Relaxed point defects in IrEr2Na3S6 (C2/m)

Each is one defect in a periodic cell, named by the atoms that it adds and removes. Nearby atoms may have rearranged, and its site needn't be the most stable one. Unless it was free, the lattice is the bulk crystal's, which may come from another functional.

One S vacancy (Er8Ir4Na12S23, charge +2), relaxed in r2SCAN:
47
Lattice="5.449 -5.6519 -6.6758 5.449 5.6519 -6.6758 7.6153 -5.6519 6.6638" pbc="T T T"
Na 9.818 -1.872 -10.075
S 7.675 -1.652 -8.185
S 7.679 1.652 -8.186
S 11 -3.971 -8.056
S 10.688 0 -8.118
Er 8.632 -3.547 -6.82
Ir 5.468 -5.653 -6.671
Er 15.245 -3.764 -6.669
Er 12.006 -1.857 -6.682
Ir 8.697 -0.001 -6.687
S 16.516 -5.651 -5.257
S 6.513 -3.934 -5.258
S 6.705 0.001 -5.254
S 6.507 3.929 -5.255
S 12.953 -3.946 -5.233
S 9.716 -1.74 -5.215
S 9.719 1.735 -5.218
Na 14.131 -5.652 -3.413
Na 4.368 -3.777 -3.4
Na 7.599 -1.908 -3.369
Na 10.952 -0.003 -3.389
Na 7.604 1.906 -3.368
Na 14.17 -1.849 -3.336
Na 4.372 -0.001 -3.326
Na 10.952 -7.719 -3.239
Na 7.414 -5.651 -3.228
Na 10.95 -3.592 -3.237
S 12.069 -9.596 -1.45
S 8.808 -7.371 -1.477
S 11.762 -5.655 -1.501
S 8.809 -3.931 -1.478
S 8.559 -0.002 -1.509
S 5.544 -1.683 -1.383
S 12.062 -1.706 -1.449
S 2.062 -0.001 -1.352
Er 3.178 -2.106 -0.138
Ir 6.724 -0.003 -0.09
Er 12.986 -7.512 0.004
Ir 9.801 -5.651 -0.015
Er 6.556 -3.79 -0.009
Er 12.986 -3.794 -0.003
Er 9.792 -1.888 0.014
S 7.818 -5.651 1.446
S 7.5 -1.709 1.447
S 10.78 -7.378 1.464
S 10.785 -3.926 1.462
Na 8.72 -3.801 3.338

One S vacancy (Er8Ir4Na12S23, charge +1, atomic moments summing to 0.7 μB), loosely relaxed in r2SCAN:
47
Lattice="5.449 -5.6519 -6.6758 5.449 5.6519 -6.6758 7.6153 -5.6519 6.6638" pbc="T T T"
Na 9.818 -1.876 -10.07
S 7.69 -1.668 -8.165
S 7.692 1.666 -8.167
S 10.991 -3.951 -8.083
S 10.696 -0.001 -8.111
Er 8.672 -3.585 -6.812
Ir 5.476 -5.652 -6.67
Er 15.192 -3.813 -6.702
Er 11.998 -1.881 -6.678
Ir 8.704 -0.001 -6.68
S 16.519 -5.651 -5.262
S 6.704 -0.001 -5.258
S 6.522 -3.935 -5.247
S 12.957 -3.927 -5.208
S 9.72 -1.745 -5.211
S 9.725 1.743 -5.214
S 6.517 3.932 -5.244
Na 14.133 -5.654 -3.406
Na 4.369 -3.773 -3.394
Na 7.605 -1.881 -3.351
Na 14.152 -1.864 -3.353
Na 7.605 1.877 -3.353
Na 10.96 -7.685 -3.271
Na 10.959 -3.617 -3.269
Na 4.369 0.001 -3.332
Na 10.91 0 -3.34
Na 7.418 -5.649 -3.215
S 8.632 -0.001 -1.57
S 12.085 -9.581 -1.452
S 8.81 -7.371 -1.478
S 11.771 -5.653 -1.494
S 8.814 -3.931 -1.479
S 5.536 -1.704 -1.408
S 12.082 -1.723 -1.449
S 2.057 -0.001 -1.367
Er 3.217 -2.07 -0.132
Er 12.98 -7.527 0.01
Ir 9.802 -5.651 -0.015
Er 6.553 -3.768 -0.006
Er 12.982 -3.781 0.005
Er 9.741 -1.838 -0.023
Ir 6.643 -0.005 -0.034
S 7.809 -5.653 1.436
S 10.771 -7.393 1.454
S 10.776 -3.911 1.452
S 7.507 -1.73 1.472
Na 8.705 -3.789 3.32

One Er vacancy (Er7Ir4Na12S24, charge -3), relaxed in r2SCAN:
47
Lattice="5.449 -5.6519 -6.6758 5.449 5.6519 -6.6758 7.6153 -5.6519 6.6638" pbc="T T T"
Na 9.832 -1.878 -10.018
S 7.817 -1.643 -8.189
S 10.932 -3.944 -8.099
S 10.781 0.012 -8.144
S 7.752 1.732 -8.143
Er 8.476 -3.642 -6.678
Er 15.495 -3.642 -6.698
Er 11.982 -1.925 -6.683
Ir 8.782 0.036 -6.678
Er 5.454 1.595 -6.681
Ir 5.454 5.603 -6.68
S 9.96 -5.603 -5.291
S 13.041 -3.946 -5.276
S 16.536 -5.649 -5.238
S 6.42 -4.008 -5.164
S 9.731 -1.72 -5.218
S 6.843 0.021 -5.178
S 9.757 1.792 -5.2
S 6.407 3.824 -5.248
Na 7.625 -5.67 -3.372
Na 10.899 -3.769 -3.38
Na 4.374 -3.696 -3.395
Na 7.576 -1.901 -3.382
Na 14.139 -1.881 -3.352
Na 4.446 -0.036 -3.427
Na 10.946 -7.553 -3.319
Na 14.086 -5.687 -3.275
Na 10.899 -0.02 -3.322
Na 7.627 1.888 -3.318
S 12.103 -9.657 -1.53
S 8.786 -7.373 -1.477
S 11.682 -5.636 -1.519
S 8.773 -3.859 -1.5
S 5.508 -1.73 -1.461
S 1.987 0 -1.457
S 12.112 -1.828 -1.446
S 8.563 0.048 -1.409
Ir 9.743 -5.619 -0.019
Er 6.539 -3.767 -0.013
Er 3.216 -1.856 0.018
Er 9.855 -1.851 -0.033
Ir 6.536 0 -0.011
S 7.744 -5.639 1.447
S 10.772 -3.922 1.446
S 7.561 -1.731 1.441
S 10.701 -7.299 1.496
Na 8.696 -3.699 3.38

One Er vacancy (Er7Ir4Na12S24, charge -2, atomic moments summing to 0.8 μB), relaxed in r2SCAN:
47
Lattice="5.449 -5.6519 -6.6758 5.449 5.6519 -6.6758 7.6153 -5.6519 6.6638" pbc="T T T"
Na 9.827 -1.879 -10.017
S 7.799 -1.649 -8.173
S 10.949 -3.938 -8.105
S 10.771 0.017 -8.147
S 7.745 1.723 -8.144
Ir 5.454 -5.613 -6.68
Er 8.546 -3.643 -6.703
Er 15.422 -3.647 -6.675
Er 11.982 -1.902 -6.682
Ir 8.762 0.02 -6.678
Er 5.458 1.579 -6.681
S 9.95 -5.611 -5.292
S 13.023 -3.938 -5.268
S 6.392 3.839 -5.282
S 16.533 -5.632 -5.237
S 6.42 -4.015 -5.194
S 9.732 -1.724 -5.212
S 6.848 0 -5.177
S 9.748 1.781 -5.213
Na 7.622 -5.68 -3.364
Na 10.891 -3.786 -3.379
Na 4.365 -3.69 -3.388
Na 7.602 -1.89 -3.356
Na 14.144 -1.878 -3.354
Na 4.46 -0.029 -3.431
Na 10.92 -7.538 -3.343
Na 14.073 -5.674 -3.275
Na 10.898 -0.025 -3.327
Na 7.633 1.865 -3.317
S 12.103 -9.661 -1.498
S 8.787 -7.379 -1.481
S 11.678 -5.657 -1.519
S 8.781 -3.874 -1.484
S 5.514 -1.727 -1.466
S 1.989 0.021 -1.461
S 12.127 -1.811 -1.414
S 8.571 0.036 -1.403
Ir 9.767 -5.638 -0.019
Er 6.537 -3.761 -0.012
Er 3.228 -1.865 -0.001
Er 9.843 -1.866 -0.015
Ir 6.534 -0.001 -0.01
S 7.754 -5.633 1.448
S 10.785 -3.934 1.444
S 7.555 -1.727 1.447
S 10.718 -7.307 1.477
Na 8.706 -3.688 3.364

One Ir vacancy (Er8Ir3Na12S24, charge -3), relaxed in r2SCAN:
47
Lattice="5.449 -5.6519 -6.6758 5.449 5.6519 -6.6758 7.6153 -5.6519 6.6638" pbc="T T T"
Na 9.818 -1.853 -10.109
S 7.717 -1.732 -8.153
S 7.721 1.737 -8.155
S 11.028 -3.894 -8.136
S 10.701 0 -8.143
Er 8.669 -3.79 -6.682
Er 15.299 -3.8 -6.689
Er 5.45 -1.949 -6.674
Er 11.985 -1.886 -6.683
Ir 8.711 0.001 -6.702
Er 5.455 1.949 -6.68
S 6.704 0.001 -5.272
S 9.996 -5.649 -5.235
S 12.939 -3.896 -5.235
S 9.748 -1.692 -5.25
S 9.747 1.694 -5.247
S 16.205 -5.654 -5.092
S 6.609 -3.692 -5.061
S 6.606 3.691 -5.058
Na 7.569 -5.652 -3.399
Na 14.091 -5.652 -3.362
Na 4.372 -3.806 -3.432
Na 7.658 -1.861 -3.373
Na 7.658 1.858 -3.374
Na 10.859 -7.51 -3.317
Na 10.857 -3.792 -3.317
Na 14.146 -1.849 -3.263
Na 4.427 0 -3.33
Na 10.946 -0.001 -3.292
S 11.912 -9.341 -1.633
S 11.908 -1.961 -1.628
S 2.313 0.001 -1.598
S 5.577 -1.754 -1.456
S 8.517 -0.002 -1.457
S 8.77 -7.346 -1.442
S 11.814 -5.651 -1.419
S 8.768 -3.96 -1.441
Ir 9.806 -5.652 0.011
Er 6.53 -3.766 -0.008
Er 3.217 -1.855 -0.002
Er 9.846 -1.859 -0.009
Ir 6.532 0.001 -0.008
S 7.485 -1.754 1.442
S 10.797 -7.389 1.463
S 7.815 -5.651 1.451
S 10.8 -3.917 1.46
Na 8.699 -3.806 3.42

One interstitial S atom (Er8Ir4Na12S25, charge -2), loosely relaxed in r2SCAN:
49
Lattice="5.449 -5.6519 -6.6758 5.449 5.6519 -6.6758 7.6153 -5.6519 6.6638" pbc="T T T"
Na 9.962 -1.869 -10.049
S 7.685 -1.831 -8.303
S 10.792 0.005 -8.239
S 10.965 -3.892 -8.078
S 7.816 1.717 -8.086
Er 15.213 -3.747 -6.81
Ir 8.804 -0.161 -6.829
Ir 12.047 -5.605 -6.681
Er 8.64 -3.762 -6.739
Er 11.97 -1.8 -6.693
Er 5.541 1.875 -6.627
S 9.947 1.383 -5.464
S 6.224 4.208 -5.471
S 6.78 -0.156 -5.41
S 10.086 -5.535 -5.294
S 16.456 -5.496 -5.261
S 6.378 -3.863 -5.3
S 13.024 -3.855 -5.237
S 9.717 -1.822 -5.244
S 8.255 3.222 -3.822
Na 14.185 -5.594 -3.35
Na 10.927 -3.693 -3.382
Na 7.624 -2.025 -3.365
Na 14.171 -1.897 -3.363
Na 10.786 -7.385 -3.292
Na 7.569 -5.632 -3.312
Na 4.359 -3.68 -3.33
Na 10.836 0.002 -3.338
Na 4.13 -0.033 -3.183
Na 7.264 1.085 -3.21
S 11.906 -9.386 -1.738
S 11.854 -5.513 -1.462
S 12.056 -1.716 -1.514
S 8.926 -3.859 -1.445
S 5.531 -1.666 -1.422
S 1.946 -0.052 -1.418
S 8.629 -0.122 -1.413
S 8.895 -7.113 -1.2
Ir 12.897 -11.15 -0.173
Er 12.984 -7.569 -0.16
Er 6.653 -3.686 -0.057
Ir 9.921 -5.51 0.141
Er 9.937 -1.895 0.091
Er 3.267 -1.964 0.385
S 10.847 -7.356 1.456
S 7.885 -5.573 1.457
S 7.559 -1.693 1.468
S 10.993 -3.792 1.635
Na 8.725 -3.75 3.338

One interstitial S atom (Er8Ir4Na12S25, charge -1, atomic moments summing to 0.8 μB), loosely relaxed in r2SCAN:
49
Lattice="5.449 -5.6519 -6.6758 5.449 5.6519 -6.6758 7.6153 -5.6519 6.6638" pbc="T T T"
Na 9.799 -1.836 -10.04
S 7.59 -1.862 -8.302
S 10.759 0.001 -8.216
S 10.897 -3.866 -8.069
S 7.772 1.723 -8.111
Er 15.184 -3.726 -6.768
Ir 8.723 -0.167 -6.841
Ir 11.999 -5.59 -6.685
Er 8.595 -3.738 -6.707
Er 11.915 -1.811 -6.662
Er 5.528 1.918 -6.654
S 9.866 1.385 -5.576
S 10.039 -5.484 -5.258
S 6.722 -0.079 -5.34
S 6.352 4.086 -5.31
S 16.463 -5.529 -5.246
S 6.377 -3.877 -5.224
S 12.99 -3.861 -5.228
S 9.668 -1.787 -5.232
S 9.013 2.837 -3.942
Na 7.724 -5.769 -3.391
Na 14.206 -5.592 -3.371
Na 10.93 -3.665 -3.366
Na 7.601 -1.964 -3.368
Na 14.145 -1.886 -3.356
Na 11.137 -7.261 -3.252
Na 4.345 -3.692 -3.314
Na 10.731 0.108 -3.325
Na 4.14 -0.019 -3.236
Na 7.173 1.331 -3.196
S 11.978 -9.497 -1.568
S 8.905 -3.851 -1.512
S 12.069 -1.691 -1.493
S 11.832 -5.517 -1.413
S 5.527 -1.662 -1.444
S 1.974 -0.08 -1.377
S 8.56 -0.058 -1.429
S 8.813 -7.184 -1.297
Ir 12.984 -11.226 -0.051
Er 12.992 -7.533 -0.076
Er 6.696 -3.72 -0.117
Er 9.91 -1.859 0.039
Ir 9.831 -5.526 0.074
Er 3.353 -1.909 0.259
S 10.773 -7.338 1.439
S 7.823 -5.578 1.445
S 7.552 -1.696 1.408
S 10.906 -3.809 1.551
Na 8.706 -3.793 3.356

One interstitial Er atom (Er9Ir4Na12S24, charge +3), loosely relaxed in r2SCAN:
49
Lattice="5.449 -5.6519 -6.6758 5.449 5.6519 -6.6758 7.6153 -5.6519 6.6638" pbc="T T T"
Er 11.007 0.003 -10.462
Na 9.437 -2.583 -9.924
S 11.022 -3.921 -8.167
S 7.674 -1.721 -8.093
S 7.674 1.721 -8.092
S 10.563 0.003 -7.97
Er 8.791 -3.759 -6.712
Er 15.208 -3.74 -6.72
Er 11.997 -1.918 -6.627
Ir 8.627 0 -6.617
S 10.101 -5.652 -5.337
S 16.532 -5.653 -5.197
S 13.006 -3.945 -5.237
S 6.493 -3.847 -5.23
S 9.691 -1.737 -5.212
S 6.636 0.001 -5.213
S 9.696 1.734 -5.213
S 6.485 3.842 -5.223
Na 10.963 -7.68 -3.384
Na 10.964 -3.624 -3.385
Na 14.065 -1.831 -3.366
Na 4.446 0.002 -3.414
Na 8.608 -5.651 -3.348
Na 14.101 -5.65 -3.307
Na 7.655 -1.824 -3.339
Na 10.849 -0.001 -3.343
Na 7.659 1.828 -3.339
Na 3.985 -3.062 -3.238
S 8.761 -7.41 -1.476
S 11.714 -5.653 -1.533
S 8.767 -3.89 -1.479
S 5.568 -1.722 -1.487
S 8.592 0.002 -1.469
S 12.082 -9.607 -1.43
S 12.076 -1.697 -1.429
S 1.998 -0.004 -1.434
Er 13 -7.462 -0.069
Ir 9.747 -5.652 -0.052
Er 12.997 -3.84 -0.073
Ir 6.595 0.002 -0.052
Er 6.552 -3.729 0.043
Er 3.335 -1.897 -0.028
Er 9.754 -1.904 -0.04
Ir 0.026 -0.001 -0.024
S 10.734 -7.337 1.396
S 7.779 -5.651 1.409
S 10.735 -3.967 1.392
S 7.552 -1.703 1.442
Na 8.62 -3.823 3.311

One interstitial Er atom (Er9Ir4Na12S24, charge +2, atomic moments summing to 0.8 μB), loosely relaxed in r2SCAN:
49
Lattice="5.449 -5.6519 -6.6758 5.449 5.6519 -6.6758 7.6153 -5.6519 6.6638" pbc="T T T"
Er 11.152 -0.105 -10.674
Na 9.537 -2.533 -9.883
S 7.654 -1.723 -8.152
S 10.999 -3.961 -8.139
S 10.587 -0.007 -8.145
S 7.652 1.742 -8.109
Er 15.26 -3.757 -6.725
Er 8.719 -3.738 -6.72
Er 11.974 -1.922 -6.676
Ir 8.651 -0.007 -6.698
Er 5.427 1.86 -6.649
S 10.042 -5.632 -5.338
S 12.988 -3.934 -5.259
S 6.427 -3.731 -5.259
S 6.676 -0.062 -5.272
S 9.732 1.683 -5.259
S 16.514 -5.609 -5.159
S 9.691 -1.724 -5.248
S 6.695 3.458 -4.844
Na 10.923 -7.617 -3.431
Na 10.987 -3.535 -3.377
Na 14.079 -1.835 -3.353
Na 4.411 -0.026 -3.379
Na 10.869 0.001 -3.353
Na 14.08 -5.629 -3.329
Na 4.057 -3.232 -3.255
Na 7.63 -1.851 -3.333
Na 7.729 1.659 -3.265
Na 8.719 -5.635 -3.227
S 11.919 -9.379 -1.651
S 11.712 -5.536 -1.523
S 5.51 -1.731 -1.466
S 8.767 -7.4 -1.428
S 8.795 -3.849 -1.436
S 12.081 -1.647 -1.379
S 1.941 0.01 -1.406
S 8.583 -0.047 -1.41
Er 12.942 -7.447 -0.152
Ir 12.969 -11.103 -0.135
Ir 9.761 -5.64 -0.02
Er 6.524 -3.744 0
Er 3.257 -1.909 0.028
Er 9.785 -1.903 0.033
Ir 6.56 -0.018 -0.03
S 10.747 -7.348 1.417
S 7.763 -5.662 1.394
S 7.525 -1.732 1.447
S 10.758 -3.964 1.453
Na 8.61 -3.808 3.305

One interstitial Ir atom (Er8Ir5Na12S24, charge +3, atomic moments summing to 1.6 μB), loosely relaxed in r2SCAN:
49
Lattice="5.449 -5.6519 -6.6758 5.449 5.6519 -6.6758 7.6153 -5.6519 6.6638" pbc="T T T"
Ir 10.892 0.002 -13.295
Ir 10.831 -0.022 -10.571
Na 9.558 -2.441 -9.918
S 10.66 0.013 -8.265
S 11.007 -3.948 -8.167
S 7.663 -1.765 -8.11
S 7.668 1.76 -8.107
Ir 8.721 -0.006 -6.79
Er 8.796 -3.786 -6.696
Er 15.21 -3.694 -6.701
Er 12.004 -1.919 -6.698
S 9.727 -1.716 -5.303
S 6.782 0 -5.287
S 9.735 1.707 -5.309
S 10.035 -5.653 -5.247
S 16.532 -5.634 -5.18
S 12.979 -3.926 -5.244
S 6.419 -3.942 -5.135
S 6.425 3.94 -5.146
Na 10.932 -7.602 -3.372
Na 8.192 -5.636 -3.366
Na 10.934 -3.704 -3.373
Na 14.079 -1.845 -3.361
Na 4.418 -0.004 -3.385
Na 10.881 -0.003 -3.374
Na 14.077 -5.648 -3.29
Na 7.703 -1.825 -3.332
Na 7.705 1.827 -3.334
Na 4.12 -3.224 -3.242
S 8.821 -7.389 -1.484
S 11.764 -5.655 -1.476
S 8.837 -3.896 -1.48
S 5.559 -1.697 -1.488
S 12.073 -9.606 -1.418
S 12.069 -1.696 -1.409
S 1.961 -0.002 -1.399
S 8.568 0.003 -1.39
Er 13.009 -7.484 -0.03
Ir 9.787 -5.649 -0.03
Er 13.006 -3.829 -0.037
Er 6.569 -3.727 -0.026
Er 3.351 -1.87 -0.02
Er 9.761 -1.937 -0.007
Ir 6.547 0.004 -0.015
S 10.762 -7.341 1.448
S 7.771 -5.651 1.367
S 10.766 -3.962 1.447
S 7.525 -1.717 1.438
Na 8.63 -3.809 3.312

One interstitial Ir atom (Er8Ir5Na12S24, charge +4, atomic moments summing to 0.8 μB), loosely relaxed in r2SCAN:
49
Lattice="5.449 -5.6519 -6.6758 5.449 5.6519 -6.6758 7.6153 -5.6519 6.6638" pbc="T T T"
Ir 10.881 0.006 -13.289
Ir 10.855 -0.022 -10.555
Na 9.534 -2.464 -9.927
S 10.596 0.039 -8.304
S 11.01 -3.946 -8.175
S 7.655 -1.776 -8.103
S 7.656 1.762 -8.104
Ir 8.742 -0.012 -6.834
Er 8.817 -3.8 -6.704
Er 15.216 -3.699 -6.697
Er 12.018 -1.935 -6.684
S 9.722 -1.711 -5.323
S 6.811 0.001 -5.312
S 9.732 1.698 -5.329
S 10.043 -5.658 -5.247
S 12.972 -3.935 -5.246
S 16.539 -5.641 -5.15
S 6.424 -3.968 -5.09
S 6.422 3.964 -5.108
Na 10.931 -7.608 -3.374
Na 8.223 -5.639 -3.357
Na 10.931 -3.701 -3.375
Na 14.077 -1.833 -3.361
Na 4.419 -0.001 -3.391
Na 10.88 -0.002 -3.384
Na 14.066 -5.652 -3.281
Na 4.091 -3.197 -3.261
Na 7.71 -1.815 -3.329
Na 7.71 1.819 -3.33
S 8.823 -7.394 -1.48
S 11.754 -5.656 -1.468
S 8.841 -3.892 -1.478
S 5.563 -1.701 -1.499
S 12.08 -9.618 -1.408
S 12.074 -1.682 -1.401
S 1.953 -0.004 -1.389
S 8.568 0.004 -1.381
Er 12.993 -7.482 -0.029
Ir 9.784 -5.648 -0.036
Er 12.989 -3.828 -0.038
Er 6.589 -3.706 -0.007
Er 3.373 -1.864 -0.03
Er 9.768 -1.934 -0.005
Ir 6.542 0.002 -0.022
S 10.755 -7.333 1.443
S 7.771 -5.652 1.358
S 10.759 -3.967 1.445
S 7.525 -1.705 1.44
Na 8.629 -3.823 3.314

One interstitial Ir atom (Er8Ir5Na12S24, charge +2, atomic moments summing to 2.5 μB), loosely relaxed in r2SCAN:
49
Lattice="5.449 -5.6519 -6.6758 5.449 5.6519 -6.6758 7.6153 -5.6519 6.6638" pbc="T T T"
Ir 10.889 -0.016 -10.474
Na 9.565 -2.409 -9.931
S 10.996 -3.943 -8.157
S 10.668 0.011 -8.18
S 7.667 -1.753 -8.108
S 7.673 1.752 -8.11
Er 8.762 -3.777 -6.689
Er 15.231 -3.745 -6.698
Er 11.999 -1.912 -6.696
Ir 8.696 -0.002 -6.745
S 10.034 -5.653 -5.259
S 9.72 -1.718 -5.28
S 6.741 -0.001 -5.256
S 9.725 1.714 -5.283
S 16.541 -5.641 -5.201
S 6.424 -3.949 -5.168
S 12.984 -3.928 -5.245
S 6.424 3.945 -5.179
Na 10.934 -7.605 -3.366
Na 8.201 -5.64 -3.363
Na 10.937 -3.702 -3.367
Na 14.087 -1.855 -3.368
Na 4.4 -0.003 -3.378
Na 10.874 -0.001 -3.367
Na 14.127 -5.647 -3.317
Na 4.126 -3.252 -3.26
Na 7.671 -1.861 -3.34
Na 7.672 1.863 -3.342
S 12.071 -9.586 -1.453
S 8.823 -7.4 -1.47
S 11.77 -5.654 -1.476
S 8.834 -3.89 -1.468
S 5.545 -1.706 -1.48
S 12.068 -1.714 -1.447
S 1.989 0 -1.439
S 8.554 0 -1.429
Er 13.016 -7.499 -0.026
Ir 9.786 -5.649 -0.026
Er 13.017 -3.812 -0.033
Er 6.559 -3.731 -0.021
Er 3.312 -1.878 -0.012
Er 9.784 -1.896 -0.008
Ir 0.009 0.004 -0.011
Ir 6.548 0.002 -0.021
S 10.759 -7.353 1.438
S 7.774 -5.651 1.383
S 10.765 -3.95 1.438
S 7.533 -1.717 1.438
Na 8.638 -3.798 3.306

S in place of one Na atom (Er8Ir4Na11S25, charge +1), relaxed in r2SCAN:
48
Lattice="5.449 -5.6519 -6.6758 5.449 5.6519 -6.6758 7.6153 -5.6519 6.6638" pbc="T T T"
Na 9.848 -1.865 -10.007
S 8.662 2.047 -9.685
S 11.007 -3.934 -8.136
S 7.77 -1.762 -8.14
S 10.772 -0.089 -8.088
S 7.781 1.452 -7.992
Ir 12 -5.643 -6.678
Er 8.755 -3.788 -6.675
Er 5.494 -1.887 -6.68
Er 12.025 -1.924 -6.653
Ir 5.437 -5.629 -6.613
Er 15.283 -3.717 -6.646
Ir 8.8 -0.039 -6.648
S 16.564 -5.668 -5.257
S 6.751 0.038 -5.274
S 6.47 3.898 -5.267
S 10.012 -5.677 -5.221
S 6.473 -3.923 -5.244
S 13.027 -3.943 -5.192
S 9.741 -1.787 -5.176
S 9.752 1.706 -5.219
Na 14.125 -5.723 -3.409
Na 10.906 -3.754 -3.363
Na 7.565 -1.908 -3.361
Na 14.151 -1.836 -3.438
Na 7.624 1.917 -3.358
Na 10.907 -7.562 -3.324
Na 7.532 -5.635 -3.326
Na 4.356 -0.074 -3.316
Na 10.897 -0.001 -3.322
S 11.823 -5.622 -1.498
S 8.806 -3.874 -1.527
S 8.533 0.064 -1.455
S 12.075 -9.566 -1.448
S 8.835 -7.335 -1.448
S 5.577 -1.705 -1.427
S 12.086 -1.724 -1.446
S 1.971 -0.041 -1.405
Ir 9.826 -5.551 -0.052
Er 6.544 -3.828 -0.054
Er 9.708 -1.851 -0.069
Er 3.365 -1.839 0.022
Er 12.872 -3.779 0.061
S 10.818 -7.239 1.332
S 7.836 -5.627 1.409
S 7.519 -1.755 1.431
S 10.737 -3.856 1.487
Na 8.687 -3.78 3.353

S in place of one Na atom (Er8Ir4Na11S25, charge -1), loosely relaxed in r2SCAN:
48
Lattice="5.449 -5.6519 -6.6758 5.449 5.6519 -6.6758 7.6153 -5.6519 6.6638" pbc="T T T"
Na 9.86 -1.808 -10.049
S 8.657 2.401 -9.294
S 7.782 -1.83 -8.158
S 11.055 -3.908 -8.141
S 10.756 -0.104 -8.066
S 7.643 1.361 -7.859
Ir 12.096 -5.595 -6.67
Er 8.779 -3.816 -6.661
Er 5.513 -1.92 -6.691
Er 15.317 -3.761 -6.643
Er 12.046 -1.931 -6.639
Ir 8.795 -0.176 -6.615
S 10.041 -5.754 -5.325
S 16.547 -5.698 -5.326
S 6.478 -3.934 -5.259
S 9.727 1.678 -5.29
S 6.494 3.92 -5.294
S 6.738 -0.02 -5.244
S 13.106 -3.877 -5.128
S 9.805 -1.869 -5.118
Na 14.157 -1.766 -3.474
Na 10.902 -7.561 -3.375
Na 14.359 -5.653 -3.445
Na 10.904 -3.845 -3.397
Na 7.579 -1.931 -3.37
Na 10.904 -0.002 -3.357
Na 7.656 1.934 -3.405
Na 7.517 -5.652 -3.343
Na 4.351 -0.081 -3.32
S 8.772 -3.873 -1.57
S 12.089 -9.565 -1.509
S 8.834 -7.358 -1.467
S 11.812 -5.646 -1.492
S 12.114 -1.755 -1.497
S 2.007 0.05 -1.496
S 8.601 0.091 -1.508
S 5.672 -1.583 -1.384
Er 3.266 -1.945 -0.246
Ir 9.809 -5.58 -0.081
Er 6.524 -3.79 -0.083
Er 9.744 -1.838 -0.089
Er 12.9 -3.767 0.054
S 10.83 -7.249 1.307
S 7.816 -5.583 1.391
S 7.567 -1.731 1.429
S 10.737 -3.872 1.457
Na 8.701 -3.72 3.317
Ir 7.643 -5.65 6.618

S in place of one Na atom (Er8Ir4Na11S25, charge -3), loosely relaxed in r2SCAN:
48
Lattice="5.449 -5.6519 -6.6758 5.449 5.6519 -6.6758 7.6153 -5.6519 6.6638" pbc="T T T"
Na 9.811 -1.889 -10.114
S 7.707 -1.854 -8.181
S 11.092 -3.842 -8.1
S 10.643 -0.357 -8.055
S 7.445 1.445 -7.992
Er 8.805 -3.827 -6.692
Er 5.489 -1.87 -6.694
Er 15.265 -3.784 -6.593
Ir 8.64 -0.164 -6.641
Ir 12.183 -5.384 -6.527
Er 12.065 -1.953 -6.534
S 6.484 -3.965 -5.373
S 10.049 -5.679 -5.272
S 16.536 -5.73 -5.337
S 9.664 1.661 -5.329
S 6.53 3.915 -5.325
S 6.662 -0.032 -5.175
S 9.691 -1.837 -5.134
S 13.217 -3.694 -4.896
Na 10.883 -7.542 -3.381
Na 14.359 -5.692 -3.44
Na 7.433 -5.642 -3.372
Na 10.9 -3.798 -3.379
Na 7.379 -2.038 -3.363
Na 10.912 0.005 -3.403
Na 7.633 1.928 -3.396
Na 14.403 -1.949 -3.325
Na 4.417 -0.234 -3.329
S 4.581 -3.16 -2.495
S 8.717 -3.887 -1.614
S 12.053 -9.569 -1.491
S 8.782 -7.38 -1.463
S 11.735 -5.647 -1.462
S 12.023 -1.757 -1.527
S 2.013 -0.02 -1.518
S 8.609 0.129 -1.47
S 5.79 -1.306 -1.212
Er 6.284 -3.798 -0.418
Er 3.374 -2.052 -0.379
Ir 9.73 -5.593 -0.086
Er 9.646 -1.887 -0.067
Ir 13.073 -0.038 -0.096
Er 12.941 -3.719 0.01
S 10.777 -7.235 1.307
S 7.696 -5.479 1.33
S 10.7 -3.895 1.448
S 7.527 -1.7 1.451
Na 8.652 -3.763 3.297

S in place of one Na atom (Er8Ir4Na11S25, charge -2, atomic moments summing to 0.7 μB), loosely relaxed in r2SCAN:
48
Lattice="5.449 -5.6519 -6.6758 5.449 5.6519 -6.6758 7.6153 -5.6519 6.6638" pbc="T T T"
Na 9.814 -1.9 -10.111
S 7.695 -1.849 -8.163
S 11.073 -3.849 -8.116
S 10.631 -0.312 -8.072
S 7.567 1.433 -8.03
Er 8.782 -3.8 -6.679
Er 5.461 -1.924 -6.672
Ir 12.178 -5.418 -6.571
Er 15.264 -3.794 -6.622
Er 12.054 -1.934 -6.574
Ir 8.661 -0.167 -6.639
S 10.063 -5.669 -5.281
S 16.532 -5.719 -5.328
S 6.483 -3.968 -5.311
S 9.664 1.664 -5.309
S 6.509 3.901 -5.318
S 6.662 -0.045 -5.186
S 9.719 -1.831 -5.132
S 13.167 -3.75 -4.973
Na 10.901 -7.551 -3.393
Na 7.506 -5.676 -3.385
Na 14.302 -5.711 -3.432
Na 10.89 -3.804 -3.357
Na 7.5 -1.971 -3.358
Na 14.265 -1.839 -3.398
Na 10.907 0.014 -3.387
Na 7.63 1.92 -3.391
Na 4.367 -0.137 -3.334
S 4.398 -3.09 -2.404
S 8.709 -3.892 -1.601
S 12.058 -9.58 -1.495
S 8.789 -7.384 -1.473
S 11.766 -5.669 -1.473
S 12.066 -1.766 -1.519
S 2.012 -0.001 -1.51
S 8.615 0.101 -1.491
S 5.759 -1.37 -1.22
Er 6.292 -3.812 -0.347
Er 3.332 -1.981 -0.278
Ir 9.747 -5.602 -0.091
Er 9.707 -1.905 -0.074
Ir 13.077 -0.03 -0.078
Er 12.993 -3.779 -0.007
S 10.763 -7.257 1.317
S 7.722 -5.493 1.329
S 10.741 -3.907 1.423
S 7.541 -1.71 1.413
Na 8.667 -3.747 3.289
